Relaxed structures: amorphous SiO2/HfO2 with an oxide layer of 75% Dy and 25% Mo

Each slab has the added oxide between SiO2 below and HfO2 above. Learned potentials melted, quenched and relaxed it. DFT then relaxed only its middle, for up to 12 steps.

A slab (Dy6Hf24Mo2O111Si24), relaxed in r2SCAN:
167
Lattice="10.5 0 0 0 10.5 0 0 0 30" pbc="T T F"
O 3.696 0.195 5.424
O 1.957 2.213 5.462
O 0.95 10.071 5.511
O 6.264 9.827 5.624
O 7.103 7.134 5.797
O 8.821 9.131 5.807
Si 2.177 0.62 5.884
O 6.562 4.452 5.892
O 9.173 5.46 5.888
O 1.336 4.87 5.978
O 0.394 7.495 6.139
O 3.919 3.954 6.236
Si 5.102 0.3 6.28
Si 2.313 3.588 6.328
Si 7.601 5.665 6.334
Si 7.304 8.705 6.252
Si 10.387 9.056 6.295
O 5.554 1.892 6.4
Si 0.138 5.901 6.489
Si 5.445 3.518 6.694
O 2.238 0.575 7.492
O 10.259 9.547 7.837
O 4.855 10.169 7.764
O 2.057 3.175 7.875
O 6.982 8.707 7.865
O 7.612 5.646 7.957
O 0.058 5.784 8.103
O 5.776 3.847 8.284
Si 1.889 1.726 8.56
Si 5.565 8.991 8.63
O 4.657 7.613 8.67
O 0.335 1.472 8.956
Si 6.919 4.729 9.088
Si 10.296 10.442 9.166
O 8.746 0.633 9.441
O 1.972 7.182 9.352
O 7.957 3.451 9.474
Si 0.745 6.102 9.542
O 2.826 1.367 9.823
Si 3.561 7.201 9.863
O 3.843 5.611 10.133
O 5.863 9.59 10.092
Si 8.321 2.058 10.207
O 1.388 4.783 10.293
O 6.522 5.503 10.403
O 10.025 6.6 10.498
O 0.2 9.636 10.494
O 6.962 1.439 10.959
Si 2.828 4.753 11.048
O 3.727 8.101 11.18
Si 6.785 10.32 11.166
O 9.414 2.418 11.343
Si 2.861 1.737 11.409
O 3.417 3.278 11.363
O 8.126 9.42 11.37
Si 9.696 9.493 11.76
O 1.352 1.661 11.95
Si 6.72 5.356 12.025
Si 9.59 6.585 12.076
O 7.995 6.336 12.304
O 3.87 0.925 12.354
Si 10.356 1.837 12.527
O 6.809 3.847 12.522
O 2.775 5.452 12.513
O 9.907 8.139 12.588
O 6.138 10.295 12.643
O 5.406 6.027 12.72
O 9.775 0.274 12.763
O 10.422 5.619 12.982
Dy 4.215 9.015 13.047
Dy 5.668 2.178 13.211
Si 4.054 5.584 13.516
O 10.342 2.651 13.874
O 4.276 4.04 14.15
O 2.198 9.507 14.065
Dy 7.762 9.826 14.29
O 3.772 6.821 14.502
O 5.858 8.752 14.587
O 7.163 1.39 14.678
Dy 0.26 4.57 14.739
O 10.011 9.399 14.998
Mo 1.145 9.004 15.389
O 2.266 4.58 15.546
O 4.805 2.139 15.6
Si 3.534 3.428 15.607
O 1.235 7.288 15.727
O 2.455 2.104 15.873
O 7.711 9.035 16.343
O 9.398 5.795 16.437
O 3.731 9.223 16.429
O 10.06 3.43 16.516
Hf 5.697 8.587 16.548
Hf 6.821 1.955 16.579
Dy 3.188 6.332 16.556
Hf 3.714 0.711 16.8
O 4.288 4.277 16.849
O 7.395 3.961 16.909
O 1.265 9.92 17.013
O 8.49 0.973 17.134
O 5.375 6.643 17.072
O 5.691 0.308 17.169
Dy 0.381 1.627 17.337
Mo 9.147 4.604 17.666
Hf 5.791 4.893 18.113
Hf 8.265 9.699 18.143
O 2.618 1.399 18.36
O 5.93 2.755 18.524
O 2.371 7.367 18.507
O 6.499 8.596 18.537
O 9.503 8.104 18.693
O 9.625 2.823 18.811
O 10.264 5.346 18.933
O 10.126 0.082 18.998
O 7.763 5.474 18.958
Hf 0.971 8.813 18.995
O 4.258 5.376 19.429
O 7.488 0.14 19.891
O 4.777 0.106 20.118
Hf 9.233 6.683 20.116
Hf 6.036 1.76 20.219
Hf 3.005 6.59 20.235
O 2.03 9.833 20.186
Hf 2.756 1.153 20.342
Hf 9.508 1.563 20.284
Hf 6.038 9.041 20.347
O 0.729 7.452 20.623
O 0.918 2.115 20.775
O 4.264 2.515 20.845
O 4.374 7.876 20.771
O 7.768 7.884 20.836
O 7.812 2.552 20.862
O 6.085 6.448 22.447
O 9.581 6.447 22.449
O 2.576 1.198 22.45
O 6.081 1.198 22.451
O 9.579 1.197 22.452
O 2.584 6.449 22.451
O 6.086 3.727 22.648
O 9.584 3.726 22.649
O 2.583 8.977 22.645
O 6.082 8.976 22.642
O 9.584 8.975 22.645
O 2.584 3.725 22.651
Hf 0.833 2.614 22.936
Hf 4.336 2.615 22.935
Hf 7.834 2.613 22.937
Hf 0.834 7.865 22.932
Hf 4.333 7.864 22.93
Hf 7.833 7.864 22.93
Hf 2.585 5.2 24.037
Hf 6.086 5.203 24.035
Hf 9.584 5.2 24.037
Hf 6.082 10.448 24.034
Hf 2.582 10.451 24.035
Hf 9.582 10.45 24.035
O 0.831 1.245 24.409
O 4.33 1.246 24.407
O 7.831 1.246 24.412
O 0.834 6.495 24.405
O 4.336 6.496 24.404
O 7.833 6.499 24.408
O 0.833 4.053 24.465
O 4.337 4.056 24.461
O 7.834 4.057 24.462
O 0.832 9.305 24.457
O 4.333 9.304 24.458
O 7.83 9.305 24.454

A slab (Dy6Hf24Mo2O111Si24), relaxed in r2SCAN:
167
Lattice="10.5 0 0 0 10.5 0 0 0 30" pbc="T T F"
O 8.274 3.358 5.344
O 6.327 1.685 5.425
O 5.627 4.313 5.659
O 10.084 5.055 5.753
O 4.597 10.316 5.785
O 1.891 0.118 5.884
Si 6.782 3.162 5.916
O 0.167 2.249 6.058
Si 9.652 3.538 6.2
O 1.067 7.062 6.206
O 9.02 7.674 6.225
O 9.786 10.264 6.185
O 7.184 9.766 6.287
Si 5.993 0.391 6.353
O 3.271 8.268 6.425
O 3.303 5.57 6.5
Si 3.222 9.884 6.505
Si 0.534 0.724 6.588
Si 10.114 6.482 6.563
Si 8.67 9.215 6.716
Si 4.653 4.762 6.925
Si 2.508 6.942 6.917
O 6.888 3.154 7.544
O 4.352 3.371 7.761
O 9.363 3.619 7.783
O 5.704 0.952 7.877
O 5.41 5.811 7.891
O 3.261 10.345 8.057
O 0.81 0.624 8.217
O 9.987 6.098 8.155
O 8.748 9.251 8.337
Si 5.638 2.513 8.35
O 2.224 7.022 8.51
Si 9.175 4.836 8.822
O 6.569 7.898 8.835
Si 2.168 0.381 9.107
O 7.698 5.417 9.086
Si 6.348 6.304 9.091
Si 7.678 8.914 9.537
O 2.612 1.763 9.778
Si 2.619 8.019 9.823
O 5.944 2.867 9.861
O 4.196 8.508 9.925
O 1.864 9.498 9.976
O 6.555 9.89 10.22
O 9.701 4.518 10.307
O 5.534 5.615 10.384
O 8.592 8.481 10.802
Si 5.067 9.583 10.798
Si 5.627 4.066 10.932
O 4.496 0.589 11.009
O 2.259 7.158 11.148
Si 3.462 1.822 11.159
O 4.185 3.316 11.448
O 6.758 3.994 12.048
O 8.34 1.302 12.249
Dy 9.527 4.961 12.339
O 5.003 8.954 12.316
O 2.476 1.697 12.38
Si 9.067 8.541 12.367
O 1.229 5.164 12.643
Si 2.306 6.381 12.574
O 9.732 7.138 12.722
O 10.157 9.828 12.708
O 3.706 5.616 12.974
O 10.175 2.906 13.159
Mo 9.663 1.237 13.384
Dy 2.68 3.565 13.38
O 7.87 8.877 13.403
Dy 6.64 2.549 13.622
Si 4.852 9.762 13.72
O 2.252 7.414 13.837
O 5.977 0.405 13.878
Dy 1.368 9.356 14.141
O 3.376 10.109 14.187
O 0.805 1.009 14.446
O 4.762 3.242 14.5
O 7.896 4.061 14.524
O 8.537 0.94 14.826
Dy 4.315 6.663 14.841
O 5.43 8.684 14.913
Hf 7.386 9.713 15.107
O 2.311 3.175 15.428
O 5.886 5.407 15.806
Si 7.349 4.647 15.917
Hf 1.725 1.5 16.246
Hf 4.332 3.812 16.336
O 8.095 8.304 16.32
O 0.806 9.838 16.263
O 3.241 5.448 16.407
O 8.504 5.676 16.44
O 3.603 7.956 16.547
O 6.044 10.47 16.571
O 6.903 3.377 16.906
Mo 4.565 9.485 16.922
O 3.23 0.063 16.956
O 10.487 7.503 17.015
Si 8.839 7.102 17.124
O 0.306 2.005 17.435
O 3.488 2.338 17.404
Si 0.277 9.068 17.567
Dy 2.21 6.74 17.919
O 9.52 9.648 18.373
O 1.56 8.88 18.598
O 4.931 9.091 18.617
O 5.115 4.018 18.714
O 8.581 6.955 18.693
Hf 6.971 2.871 18.946
O 8.728 4.041 18.938
Hf 10.273 2.56 19.249
O 1.762 3.342 19.224
Hf 3.69 2.512 19.341
O 8.402 1.496 19.446
O 5.552 1.416 19.469
O 0.521 6.082 19.508
O 3.352 6.037 19.668
O 3.171 0.763 20.086
Hf 8.872 5.615 20.126
Hf 8.907 10.165 20.219
O 0.266 0.891 20.254
Hf 5.269 5.233 20.416
O 6.926 6.213 20.444
Hf 1.697 9.889 20.413
Hf 5.099 10.154 20.373
Hf 1.759 4.905 20.466
O 6.998 9.491 20.72
O 6.69 3.67 20.793
O 10.406 3.929 20.911
O 3.478 8.944 20.932
O 10.419 8.938 20.927
O 3.608 3.799 20.957
O 1.709 5.014 22.524
O 5.211 5.019 22.525
O 8.702 5.019 22.526
O 1.709 10.263 22.519
O 5.21 10.267 22.52
O 8.701 10.267 22.52
O 1.713 2.488 22.715
O 5.214 2.49 22.72
O 8.712 2.491 22.718
O 1.712 7.737 22.716
O 5.212 7.74 22.721
O 8.711 7.74 22.718
Hf 3.463 3.603 23.006
Hf 6.962 3.608 23.009
Hf 10.463 3.603 23.006
Hf 3.464 8.852 23.003
Hf 6.961 8.857 23.006
Hf 10.462 8.852 23.002
Hf 1.712 1.016 24.102
Hf 5.213 1.017 24.106
Hf 8.711 1.018 24.104
Hf 1.712 6.267 24.106
Hf 5.213 6.268 24.11
Hf 8.71 6.269 24.109
O 3.462 2.163 24.532
O 6.963 2.165 24.532
O 10.464 2.163 24.531
O 3.462 4.972 24.479
O 6.96 4.974 24.488
O 10.461 4.973 24.477
O 3.461 7.415 24.534
O 6.963 7.416 24.535
O 10.463 7.415 24.532
O 3.461 10.222 24.474
O 6.96 10.224 24.482
O 10.46 10.222 24.472

A slab (Dy6Hf24Mo2O111Si24), relaxed in r2SCAN:
167
Lattice="10.5 0 0 0 10.5 0 0 0 30" pbc="T T F"
O 10.432 10.447 5.222
O 2.629 0.649 5.323
O 0.204 5.222 5.32
O 7.85 9.579 5.346
O 2.8 4.302 5.44
O 0.784 2.546 5.501
O 8.093 5.905 5.511
O 5.471 4.987 5.552
O 6.049 7.687 5.705
O 9.876 7.841 5.674
O 5.212 10.276 5.719
Si 1.084 0.961 5.804
Si 1.238 4.073 5.901
Si 9.383 9.387 5.915
O 4.524 2.376 6.035
Si 6.55 6.152 6.018
Si 9.622 6.257 6.021
Si 4.257 4.004 6.135
Si 6.425 9.243 6.103
Si 4.026 0.804 6.192
O 1.032 0.646 7.391
O 1.184 4.244 7.513
O 9.28 9.691 7.52
O 6.723 6.075 7.613
O 9.85 6.064 7.639
O 3.598 0.367 7.725
O 4.113 4.438 7.693
O 6.734 9.429 7.705
O 4.161 7.389 8.261
Si 2.177 0.593 8.514
Si 0.467 5.274 8.533
Si 8.024 10.09 8.469
O 7.815 1.216 8.559
Si 5.568 6.629 8.683
O 5.628 2.714 8.839
O 1.608 6.517 8.825
O 2.163 9.296 8.938
Si 2.698 7.746 9.06
Si 4.587 3.952 9.164
Si 6.723 1.832 9.626
O 5.284 5.339 9.617
O 2.239 1.429 9.839
O 6.398 7.499 9.783
O 10.327 4.719 9.87
O 8.368 9.524 9.956
O 5.893 0.562 10.246
O 3.518 3.765 10.33
O 3.19 7.472 10.624
O 7.436 2.646 10.829
O 7.313 5.22 11.12
Si 6.764 6.703 11.159
O 0.62 2.754 11.296
Si 1.765 1.676 11.382
Si 0.095 4.263 11.408
Si 8.351 9.167 11.545
Si 5.789 0.042 11.767
O 7.876 7.642 11.842
O 1.282 0.274 11.946
Si 7.658 3.858 11.915
Si 4.157 7.781 11.86
O 4.761 9.273 11.903
O 5.334 6.642 11.989
O 1.176 5.266 12.095
O 9.229 4.081 12.216
Dy 3.311 4.809 12.229
O 9.766 9.292 12.255
O 7.255 10.127 12.275
O 2.878 2.365 12.419
O 5.215 1.232 12.681
Si 0.443 10.005 13.135
O 3.305 7.342 13.159
O 6.831 3.664 13.268
Si 3.836 1.517 13.478
O 3.1 0.186 13.844
O 1.3 8.784 13.796
Dy 1.149 6.578 14.124
O 10.409 0.469 14.274
O 2.666 4.952 14.391
O 10.131 4.949 14.528
Hf 3.354 8.899 14.639
O 4.155 2.481 14.721
O 5.322 8.204 15.017
O 6.432 0.698 15.173
Dy 6.467 2.962 15.253
O 7.932 8.892 15.51
O 8.739 2.77 15.907
O 2.633 7.613 15.948
Mo 6.312 9.602 15.904
O 0.971 3.196 15.988
Hf 3.081 3.783 15.964
Mo 9.858 4.214 16.076
O 5.094 4.414 16.083
O 0.079 7.147 16.056
O 4.119 10.012 16.187
Dy 10.188 0.866 16.338
O 8.636 5.468 16.616
Dy 4.934 6.518 16.77
Hf 8.776 7.617 16.956
O 1.642 0.589 17.247
O 2.956 5.474 17.268
Hf 1.453 6.874 17.526
O 6.868 7.344 17.465
O 9.499 9.5 17.574
O 6.352 9.88 17.608
O 0.357 4.965 17.695
O 2.949 3.056 17.93
Hf 3.137 9.743 17.883
O 6.786 2.038 18.336
O 4.175 8.092 18.306
O 10.189 2.02 18.391
O 1.473 8.654 18.365
O 5.102 5.565 18.843
Hf 1.632 1.746 18.929
O 9.745 7.195 18.882
O 3.661 0.723 19.106
Hf 3.227 4.662 19.188
Hf 8.421 2 19.447
O 8.585 4.195 19.372
Dy 6.007 8.265 19.405
Hf 10.239 9.282 19.464
Hf 10.2 5.301 19.567
O 1.732 6.159 19.609
Hf 5.367 1.627 19.776
O 8.9 0.118 20.031
O 1.236 0.033 20.107
O 4.595 3.449 20.055
O 1.537 3.492 20.075
Hf 6.494 4.675 20.057
O 6.25 10.36 20.188
O 7.2 6.59 20.317
O 7.091 2.776 20.78
O 0.057 5.259 21.636
O 5.358 8.407 21.605
O 5.392 5.234 21.726
O 0.071 8.458 21.666
O 2.617 8.574 21.846
O 0.147 1.637 21.851
O 5.429 1.608 21.904
O 2.695 5.112 21.906
O 2.635 1.456 21.992
Hf 1.795 3.319 22.133
Hf 6.621 10.269 22.139
O 7.89 4.812 22.195
Hf 1.588 6.774 22.152
Hf 1.506 10.27 22.216
Hf 6.831 6.639 22.323
O 7.866 8.664 22.366
O 7.94 1.18 22.791
Hf 6.742 3.117 23.282
Hf 4.105 8.547 23.261
Hf 9.469 4.998 23.38
Hf 4.224 5.248 23.415
Hf 9.527 8.339 23.417
Hf 4.157 1.36 23.513
Hf 9.702 1.66 23.512
O 3.381 3.324 23.584
O 0.465 3.324 23.659
O 0.275 6.75 23.721
O 5.453 7.077 23.697
O 5.4 10.084 23.709
O 8.335 6.69 23.84
O 2.961 6.865 23.75
O 2.85 10.207 23.822
O 10.373 10.235 23.865
O 8.552 3.27 24.221
O 5.913 4.603 24.201
O 5.682 2.051 24.521

A slab (Dy6Hf24Mo2O111Si24), relaxed in r2SCAN:
167
Lattice="10.5 0 0 0 10.5 0 0 0 30" pbc="T T F"
O 8.019 7.15 5.382
O 6.321 9.27 5.487
O 5.318 6.712 5.633
O 8.17 0.663 5.837
O 4.869 4.063 5.774
O 5.598 1.404 6.009
O 0.346 6.641 6.029
Si 6.573 7.713 5.96
O 3.066 2.214 6.187
Si 6.651 0.181 6.274
O 2.818 5.676 6.28
O 0.367 1.914 6.425
Si 4.449 5.534 6.374
Si 9.285 6.987 6.42
Si 4.62 2.615 6.507
O 8.524 3.012 6.606
Si 9.27 1.555 6.702
O 1.88 10.378 6.752
Si 1.857 1.486 6.984
Si 1.638 6.504 7.031
O 9.398 8.479 7.073
O 8.886 5.684 7.303
O 2.342 7.92 7.351
O 6.735 7.722 7.579
Si 8.494 4.187 7.719
O 6.513 10.289 7.872
O 9.37 0.597 8.025
O 4.791 5.529 7.97
Si 1.972 9.331 7.986
O 4.869 2.918 8.108
Si 9.541 9.507 8.329
O 7.057 4.287 8.419
O 1.124 5.967 8.497
O 2.27 1.735 8.572
O 9.59 3.572 8.747
Si 6.81 8.898 8.689
Si 5.484 4.293 8.764
O 0.569 9.319 8.822
O 3.149 9.835 8.977
O 8.329 9.046 9.3
Si 2.807 0.749 9.775
O 5.827 8.622 9.913
Si 1.475 5.589 10.031
O 2.934 4.825 10.196
Si 9.511 3.797 10.379
O 5.51 4.671 10.397
O 4.166 1.287 10.485
O 8.348 4.968 10.608
O 0.408 4.587 10.711
O 1.63 7.02 10.738
O 1.707 0.626 11.004
O 9.142 2.477 11.174
Si 4.039 4.676 11.343
Si 7.03 5.296 11.428
Si 6.175 8.439 11.491
O 6.911 6.904 11.621
O 7.321 9.417 12.044
Si 4.443 1.669 12.059
Si 1.142 7.676 12.147
O 10.143 8.095 12.106
O 4.029 3.285 12.163
O 4.276 5.786 12.434
O 4.855 8.475 12.351
O 2.157 9.009 12.43
O 5.941 1.556 12.537
Si 1.98 0.133 12.558
Dy 8.047 1.211 12.558
O 6.766 4.423 12.688
O 3.375 0.846 12.971
O 1.748 6.762 13.319
Dy 8.478 8.06 13.402
Hf 3.573 7.559 13.57
O 0.893 0.434 13.74
O 8.919 10.201 13.961
O 9.026 5.642 14.076
O 8.871 2.691 14.157
Dy 5.207 4.504 14.193
Si 10.272 10.358 14.822
O 6.99 7.669 14.921
O 3.783 3.096 15.028
O 0.95 3.655 15.029
Mo 8.72 4.221 15.038
O 4.102 6.165 15
O 3.548 8.65 15.197
O 0.183 8.823 15.296
O 7.005 4.226 15.445
Mo 2.295 3.207 15.982
O 9.945 0.653 16.199
Hf 3.858 7.318 16.594
O 2.058 1.603 16.667
O 9.386 4.457 16.75
Si 0.366 8.033 16.744
O 1.816 7.3 16.815
Hf 7.059 7.8 16.789
O 9.438 7.206 16.927
O 5.787 6.128 17.072
O 2.575 4.454 17.305
O 5.233 8.691 17.353
O 7.694 9.63 17.39
O 0.387 9.232 17.927
Hf 9.273 0.183 18.017
Dy 2.136 0.239 18.424
Hf 9.34 5.604 18.418
Dy 5.925 10.464 18.547
O 4.099 1.199 18.648
O 7.712 1.432 18.697
O 7.576 6.931 18.743
O 3.92 6.474 18.797
O 0.298 1.288 18.924
Hf 5.984 5.473 18.927
O 0.525 6.646 18.862
Hf 2.049 5.361 19.062
O 0.2 4.234 19.215
O 7.792 4.412 19.195
O 5.415 3.662 19.616
O 2.624 8.991 19.71
O 9.012 9.343 19.873
O 2.517 3.697 20.114
O 5.79 8.929 20.104
Hf 7.42 2.669 20.19
Hf 4.044 2.327 20.262
Hf 0.625 2.633 20.337
Dy 0.488 8.221 20.3
Hf 4.035 7.797 20.358
Hf 7.649 8.036 20.471
O 2.251 1.226 20.673
O 5.848 1.33 20.71
O 5.807 6.448 20.714
O 2.326 6.55 20.779
O 9.215 6.716 20.756
O 9.236 2.187 20.872
O 0.531 4.704 22.327
O 4.026 4.706 22.33
O 7.536 4.708 22.329
O 0.526 9.956 22.322
O 4.036 9.957 22.323
O 7.531 9.958 22.322
O 0.535 1.984 22.51
O 4.029 1.984 22.515
O 7.532 1.984 22.516
O 0.532 7.23 22.52
O 4.031 7.232 22.518
O 7.529 7.233 22.518
Hf 2.281 0.866 22.801
Hf 5.781 0.867 22.804
Hf 9.283 0.865 22.802
Hf 2.281 6.113 22.812
Hf 5.78 6.116 22.809
Hf 9.281 6.114 22.812
Hf 0.534 3.448 23.908
Hf 4.03 3.449 23.911
Hf 7.534 3.449 23.909
Hf 0.531 8.7 23.907
Hf 4.032 8.701 23.906
Hf 7.531 8.704 23.907
O 2.281 2.296 24.336
O 5.781 2.302 24.332
O 9.285 2.299 24.329
O 2.277 4.74 24.286
O 5.781 4.743 24.28
O 9.286 4.742 24.287
O 2.283 7.55 24.338
O 5.78 7.553 24.336
O 9.279 7.552 24.335
O 2.279 9.99 24.269
O 5.783 9.996 24.278
O 9.28 9.994 24.277

A slab (Dy6Hf24Mo2O111Si24), relaxed in r2SCAN:
167
Lattice="10.5 0 0 0 10.5 0 0 0 30" pbc="T T F"
O 5.676 0.878 5.399
O 5.989 3.707 5.531
O 4.788 8.552 5.615
O 7.83 5.786 5.806
O 5.156 6.067 6.162
Si 5.198 10.013 6.218
Si 5.959 2.256 6.281
Si 6.423 5.077 6.307
O -0.001 6.681 6.254
O 2.629 6.923 6.293
Si 4.192 7.309 6.521
O 2.158 2.069 6.675
O 1.403 4.589 6.67
Si 8.938 6.659 6.661
O 8.448 8.192 6.654
O 8.978 0.225 6.889
O 7.445 2.252 6.904
O 3.774 10.405 6.887
Si 1.363 6.176 6.994
O 10.113 2.678 7.197
O 6.44 9.789 7.239
O 4.737 2.256 7.381
Si 1.163 3.161 7.357
Si 8.029 9.513 7.447
Si 3.377 1.341 7.471
Si 8.837 1.728 7.502
O 6.666 4.734 7.901
O 4.245 7.67 8.118
O 8.926 6.031 8.172
O 1.363 6.406 8.621
O 6.693 7.176 8.742
O 1.645 3.34 8.913
Si 7.486 5.762 8.855
O 2.813 1.052 8.968
O 8.643 1.626 9.109
O 8.263 9.516 9.057
Si 5.213 7.354 9.359
Si 2.519 2.398 9.898
Si 8.046 0.405 10.001
O 4.782 5.893 9.972
Si 0.955 6.21 10.174
O 3.6 3.514 10.348
O 7.715 5.072 10.264
O 6.491 0.144 10.424
O 0.204 4.811 10.506
O 5.308 8.396 10.567
O 10.476 7.382 10.781
Si 3.713 5.076 10.873
O 2.399 6.045 10.899
O 1.887 1.692 11.243
Si 6.442 9.277 11.328
O 7.994 8.549 11.416
O 8.6 0.744 11.503
Si 9.633 8.316 11.838
O 0.161 9.678 11.784
Si 7.624 4.777 11.858
O 10.03 2.714 12.005
O 7.43 3.155 12.046
Si 10.395 4.279 11.994
O 4.131 4.814 12.391
Mo 1.368 0.376 12.453
Si 8.587 2.067 12.484
O 9.102 5.071 12.543
O 6.685 5.858 12.507
O 1.171 4.517 12.949
O 6.019 9.422 12.862
O 2.797 10.005 12.905
O 9.474 7.885 13.349
Dy 7.375 7.457 13.735
O 0.778 1.008 13.916
Si 4.463 5.109 13.912
O 8.613 1.753 14.046
O 4.818 6.717 14.076
O 3.783 1.734 14.499
Si 1.382 4.906 14.495
Dy 4.564 10.06 14.457
O 5.647 4.268 14.564
O 3.032 4.794 14.786
O 1.064 6.375 15.022
O 6.175 8.572 15.336
O 0.365 4.069 15.474
Si 5.019 7.485 15.529
O 7.763 6.155 15.572
O 3.655 8.34 15.703
Dy 9.8 2.23 15.823
Mo 3.541 1.956 16.247
Hf 6.525 4.744 16.284
O 1.75 2.067 16.419
Dy 9.798 6.104 16.516
O 4.286 0.4 16.582
O 8.127 3.533 16.625
O 5.03 6.277 16.583
Dy 2.661 6.51 16.672
O 4.695 3.299 16.778
O 0.874 7.597 17.196
O 9.808 2.034 18.177
O 9.938 4.716 18.409
O 6.451 4.768 18.431
O 2.919 4.869 18.412
O 9.176 7.099 18.364
O 3.171 2.147 18.506
O 6.45 2.265 18.642
Dy 1.223 3.338 18.648
O 3.08 7.479 18.599
O 6.37 7.499 18.653
O 9.892 9.722 18.65
O 2.917 9.922 18.685
O 6.427 9.962 18.691
Hf 8.226 3.328 18.771
Hf 1.246 8.703 18.803
Hf 4.746 3.362 18.949
Hf 8.064 8.619 19.075
Hf 4.71 8.686 19.071
Hf 9.958 0.728 20.062
Hf 2.928 0.821 20.138
Hf 6.474 0.861 20.147
Hf 2.862 6.037 20.112
Hf 9.82 6.009 20.06
Hf 6.406 6.084 20.119
O 1.036 7.185 20.105
O 1.151 1.872 20.196
O 8.298 1.935 20.283
O 4.703 1.957 20.443
O 8.162 4.65 20.447
O 1.178 4.701 20.53
O 4.665 4.697 20.506
O 4.663 7.214 20.472
O 8.115 7.236 20.575
O 1.161 9.909 20.596
O 4.677 9.946 20.613
O 8.179 9.951 20.618
O 2.916 0.568 22.239
O 6.416 0.572 22.239
O 9.909 0.573 22.24
O 2.917 5.818 22.238
O 6.415 5.821 22.237
O 9.908 5.822 22.238
O 2.921 3.292 22.43
O 6.421 3.295 22.435
O 9.92 3.296 22.436
O 2.921 8.543 22.431
O 6.422 8.545 22.436
O 9.919 8.547 22.436
Hf 1.171 4.409 22.722
Hf 4.67 4.41 22.722
Hf 8.169 4.412 22.725
Hf 1.171 9.659 22.723
Hf 4.672 9.659 22.724
Hf 8.169 9.662 22.727
Hf 2.921 1.823 23.822
Hf 6.42 1.824 23.825
Hf 9.919 1.826 23.825
Hf 2.921 7.072 23.821
Hf 6.421 7.072 23.824
Hf 9.919 7.075 23.823
O 1.167 0.53 24.192
O 4.671 0.529 24.195
O 8.166 0.533 24.199
O 1.173 2.971 24.249
O 4.668 2.971 24.249
O 1.167 5.78 24.19
O 4.67 5.779 24.194
O 8.165 5.782 24.197
O 1.173 8.22 24.248
O 4.67 8.22 24.25
O 8.172 2.974 24.251
O 8.172 8.223 24.251
